Relaxed crystal structures

Ag5PO4 (I-42m), relaxed in r2SCAN+rVV10:
{"group": "I-42m", "cell": {"a": 4.501, "c": 13.815}, "sites": [["Ag", "2a", 0, 0, 0], ["Ag", "8i", 0.2559, 0.2559, 0.3131], ["P", "2b", 0, 0, 0.5], ["O", "8i", 0.1881, 0.1881, 0.571]]}

Ag5PO4 (I-4), relaxed in r2SCAN+rVV10:
{"group": "I-4", "cell": {"a": 8.279, "c": 4.061}, "sites": [["Ag", "2b", 0, 0, 0.5], ["Ag", "8g", 0.1898, 0.1319, -0.0134], ["P", "2d", 0, 0.5, 0.75], ["O", "8g", 0.3673, 0.0856, 0.4578]]}

Ag3PO4 (C2/c), no spin, relaxed in r2SCAN+rVV10:
{"group": "C2/c", "cell": {"a": 9.81, "b": 4.931, "c": 9.967, "beta": 115.87}, "sites": [["Ag", "4b", 0, 0.5, 0], ["Ag", "8f", 0.263, 0.5538, 0.4051], ["P", "4e", 0, -0.0094, 0.25], ["O", "8f", 0.0854, 0.1717, 0.3886], ["O", "8f", 0.1137, 0.8099, 0.2211]]}

Ag5PO4 (P-1), relaxed in r2SCAN+rVV10:
{"group": "P-1", "cell": {"a": 5.233, "b": 4.915, "c": 49.89, "alpha": 88.46, "beta": 93.62, "gamma": 117.98}, "sites": [["Ag", "1a", 0, 0, 0], ["Ag", "2i", 0.3922, 0.6408, 0.0167], ["P", "2i", 0.7938, 0.4074, 0.0467], ["O", "2i", 0.8536, 0.2481, 0.0717], ["O", "2i", 0.7342, 0.2016, 0.0217], ["O", "2i", 0.0584, 0.7234, 0.0417], ["O", "2i", 0.5292, 0.4564, 0.0517], ["Ag", "2i", 0.1956, 0.0263, 0.0767], ["Ag", "2i", 0.5886, 0.7699, 0.0934], ["Ag", "2i", 0.9806, 0.5118, 0.1101], ["P", "2i", 0.3821, 0.1311, 0.14], ["O", "2i", 0.4401, 0.3369, 0.165], ["O", "2i", 0.3235, 0.2908, 0.115], ["O", "2i", 0.6474, 0.0828, 0.1352], ["O", "2i", 0.1174, 0.8152, 0.145], ["Ag", "2i", 0.7845, 0.8961, 0.1702], ["Ag", "2i", 0.1761, 0.536, 0.1869], ["Ag", "2i", 0.5655, 0.1774, 0.2032], ["P", "2i", 0.9657, 0.9411, 0.2335], ["O", "2i", 1.0204, 0.7826, 0.259], ["O", "2i", 0.9133, 0.7364, 0.2086], ["O", "2i", 0.2334, 0.256, 0.2291], ["O", "2i", 0.7005, 0.9901, 0.2378], ["Ag", "2i", 0.3663, 0.5681, 0.2631], ["Ag", "2i", 0.7644, 0.332, 0.2808], ["Ag", "2i", 0.1483, 0.0603, 0.2974], ["P", "2i", 0.5423, 0.7177, 0.3268], ["O", "2i", 0.5722, 0.9289, 0.3501], ["O", "2i", 0.511, 0.8636, 0.2995], ["O", "2i", 0.8086, 0.6613, 0.3265], ["O", "2i", 0.2596, 0.408, 0.3297], ["Ag", "2i", 0.918, 0.4243, 0.3627], ["Ag", "2i", 0.233, 0.0718, 0.3639], ["Ag", "2i", 0.6075, 0.1136, 0.4081], ["Ag", "2i", 0.9287, 0.7741, 0.4077], ["Ag", "2i", 0.2737, 0.4508, 0.4074], ["Ag", "2i", 0.9672, 0.1387, 0.4539], ["Ag", "2i", 0.3034, 0.8065, 0.4539], ["Ag", "2i", 0.6343, 0.4751, 0.4539], ["Ag", "2i", 0.3333, 0.1666, 0.4998], ["Ag", "1g", 0, 0.5, 0.5]]}

Ag5PO4 (P-1), relaxed in r2SCAN+rVV10:
{"group": "P-1", "cell": {"a": 5.082, "b": 4.956, "c": 13.034, "alpha": 83.51, "beta": 95.53, "gamma": 118.84}, "sites": [["Ag", "1a", 0, 0, 0], ["Ag", "2i", 0.3908, 0.7364, 0.0696], ["P", "2i", 0.7682, 0.3712, 0.1825], ["O", "2i", 0.774, 0.5662, 0.2663], ["O", "2i", 0.7499, 0.5283, 0.0728], ["O", "2i", 0.0528, 0.3323, 0.1905], ["O", "2i", 0.481, 0.0518, 0.1917], ["Ag", "2i", 0.1399, 0.0399, 0.3252], ["Ag", "2i", 0.4337, 0.6854, 0.3285], ["Ag", "1f", 0.5, 0, 0.5], ["Ag", "2i", 0.1623, 0.3335, 0.504]]}

Ag5PO4 (I-4), relaxed in r2SCAN+rVV10:
{"group": "I-4", "cell": {"a": 5.922, "c": 8.119}, "sites": [["P", "2a", 0, 0, 0], ["Ag", "2c", 0, 0.5, 0.25], ["Ag", "8g", 0.5437, 0.2635, 0.1165], ["O", "8g", 0.1428, 0.159, 0.1102]]}

Ag5PO4 (P2), relaxed in r2SCAN+rVV10:
{"group": "P2", "cell": {"a": 5.924, "b": 32.605, "c": 5.874, "beta": 91.02}, "sites": [["P", "1a", 0, 0, 0], ["Ag", "2e", 0.4978, 0.9893, 0.2581], ["O", "2e", 0.1817, 0.0265, 0.1218], ["O", "2e", 0.1129, 0.9725, 0.8168], ["Ag", "1b", 0, 0.0304, 0.5], ["P", "1d", 0.5, 0.0843, 0.5], ["Ag", "2e", 0.2435, 0.092, -0.0204], ["O", "2e", 0.6556, 0.1129, 0.646], ["O", "2e", 0.6446, 0.0568, 0.3463], ["Ag", "1b", 0, 0.1211, 0.5], ["P", "1a", 0, 0.1837, 0], ["Ag", "2e", 0.4936, 0.1784, 0.2533], ["O", "2e", 0.1534, 0.2113, 0.152], ["O", "2e", 0.1483, 0.1565, 0.847], ["Ag", "1b", 0, 0.2179, 0.5], ["P", "1d", 0.5, 0.2724, 0.5], ["Ag", "2e", 0.246, 0.2767, -0.0106], ["O", "2e", 0.6585, 0.3008, 0.644], ["O", "2e", 0.6394, 0.2452, 0.3403], ["Ag", "1b", 0, 0.3094, 0.5], ["P", "1a", 0, 0.3699, 0], ["Ag", "2e", 0.4949, 0.3656, 0.2512], ["O", "2e", 0.1512, 0.3978, 0.1531], ["O", "2e", 0.1507, 0.3425, 0.8508], ["Ag", "1b", 0, 0.4035, 0.5], ["P", "1d", 0.5, 0.4586, 0.5], ["Ag", "2e", 0.2443, 0.4644, -0.0136], ["O", "2e", 0.659, 0.4868, 0.6445], ["O", "2e", 0.6399, 0.4317, 0.3395], ["Ag", "1b", 0, 0.4948, 0.5], ["P", "1a", 0, 0.5583, 0], ["Ag", "2e", 0.4898, 0.5505, 0.2469], ["O", "2e", 0.1582, 0.5864, 0.1444], ["O", "2e", 0.1426, 0.5305, 0.8439], ["Ag", "1b", 0, 0.5868, 0.5], ["P", "1d", 0.5, 0.6405, 0.5], ["Ag", "2e", 0.2261, 0.6565, -0.0413], ["O", "2e", 0.6518, 0.6677, 0.6559], ["O", "2e", 0.6489, 0.6145, 0.3429], ["Ag", "1b", 0, 0.6773, 0.5], ["Ag", "2e", 0.2445, 0.7354, 0.2351], ["Ag", "2e", 0.2527, 0.7348, 0.7558], ["Ag", "1a", 0, 0.7963, 0], ["Ag", "1b", 0, 0.7939, 0.5], ["Ag", "1c", 0.5, 0.7962, 0], ["Ag", "1d", 0.5, 0.7936, 0.5], ["Ag", "2e", 0.2524, 0.8554, 0.2576], ["Ag", "2e", 0.2483, 0.8559, 0.7423], ["Ag", "1a", 0, 0.9101, 0], ["Ag", "1b", 0, 0.9219, 0.5], ["Ag", "1c", 0.5, 0.9153, 0], ["Ag", "1d", 0.5, 0.9159, 0.5]]}

Ag5PO4 (P-1), relaxed in r2SCAN+rVV10:
{"group": "P-1", "cell": {"a": 5.27, "b": 4.975, "c": 37.256, "alpha": 89.64, "beta": 97.81, "gamma": 118.71}, "sites": [["Ag", "1a", 0, 0, 0], ["Ag", "2i", 0.4154, 0.6512, 0.0232], ["P", "2i", 0.8429, 0.4291, 0.0621], ["O", "2i", 0.9203, 0.2773, 0.0952], ["O", "2i", 0.7603, 0.2153, 0.0275], ["O", "2i", 0.1058, 0.7432, 0.0569], ["O", "2i", 0.5829, 0.4759, 0.0689], ["Ag", "2i", 0.2753, 0.076, 0.1041], ["Ag", "2i", 0.6771, 0.8204, 0.1252], ["Ag", "2i", 1.079, 0.5678, 0.1462], ["P", "2i", 0.511, 0.2089, 0.1887], ["O", "2i", 0.5943, 0.4052, 0.2249], ["O", "2i", 0.4409, 0.3728, 0.1566], ["O", "2i", 0.7707, 0.1628, 0.1815], ["O", "2i", 0.2441, 0.8939, 0.1923], ["Ag", "2i", 0.9295, 0.9771, 0.2259], ["Ag", "2i", 0.3527, 0.6068, 0.2477], ["Ag", "2i", 0.7792, 0.2598, 0.2782], ["P", "2i", 1.1785, 0.9453, 0.3114], ["O", "2i", 1.1683, 0.6803, 0.3345], ["O", "2i", 1.1421, 0.839, 0.271], ["O", "2i", 0.4734, 0.2406, 0.3219], ["O", "2i", 0.9197, 0.9939, 0.3179], ["Ag", "2i", -0.1848, 0.6204, 0.3734], ["Ag", "2i", 0.5526, 0.9853, 0.38], ["Ag", "2i", 0.1763, 0.3036, 0.3762], ["Ag", "2i", 0.5926, 0.645, 0.438], ["Ag", "2i", -0.0651, 0.3288, 0.4389], ["Ag", "2i", 0.246, 0.9804, 0.4366], ["Ag", "1b", 0, 0, 0.5], ["Ag", "2i", 0.3393, 0.673, 0.5001]]}

Ag5PO4 (P31m), relaxed in r2SCAN+rVV10:
{"group": "P31m", "cell": {"a": 5.257, "c": 5.911}, "sites": [["Ag", "3c", 0.3608, 0, 0], ["Ag", "2b", "1/3", "2/3", 0.6254], ["P", "1a", 0, 0, 0.4594], ["O", "1a", 0, 0, 0.7203], ["O", "3c", 0.2786, 0, 0.3733]]}

Ag5PO4 (Pmn21), relaxed in r2SCAN+rVV10:
{"group": "Pmn2_1", "cell": {"a": 9.211, "b": 12.375, "c": 4.765}, "sites": [["Ag", "2a", 0, 0.1856, 0], ["Ag", "2a", 0, 0.2982, 0.496], ["Ag", "4b", 0.1536, 0.1047, 0.5014], ["Ag", "4b", 0.1579, 0.3829, 0.0128], ["Ag", "4b", 0.1931, 0.8163, 0.4841], ["Ag", "4b", 0.1922, 0.6945, 0.9771], ["P", "2a", 0, 0.5584, 0.4584], ["P", "2a", 0, 0.9346, 0.9851], ["O", "2a", 0, 0.4667, 0.6766], ["O", "2a", 0, 0.6679, 0.6145], ["O", "2a", 0, 0.8191, 0.1109], ["O", "2a", 0, 0.9309, 0.66], ["O", "4b", 0.137, 0.5476, 0.2696], ["O", "4b", 0.1375, 0.9958, 0.0851]]}

Ag5PO4 (Pmn21), relaxed in r2SCAN:
{"group": "Pmn2_1", "cell": {"a": 9.262, "b": 12.444, "c": 4.806}, "sites": [["Ag", "2a", 0, 0.1857, 0], ["Ag", "2a", 0, 0.2969, 0.4956], ["Ag", "4b", 0.1539, 0.1042, 0.5014], ["Ag", "4b", 0.1577, 0.3834, 0.0139], ["Ag", "4b", 0.1928, 0.8156, 0.4848], ["Ag", "4b", 0.192, 0.6948, 0.9775], ["P", "2a", 0, 0.5577, 0.4604], ["P", "2a", 0, 0.934, 0.9885], ["O", "2a", 0, 0.4648, 0.6725], ["O", "2a", 0, 0.6655, 0.6202], ["O", "2a", 0, 0.8193, 0.1151], ["O", "2a", 0, 0.9292, 0.6663], ["O", "4b", 0.1363, 0.5483, 0.2728], ["O", "4b", 0.1367, 0.995, 0.0871]]}
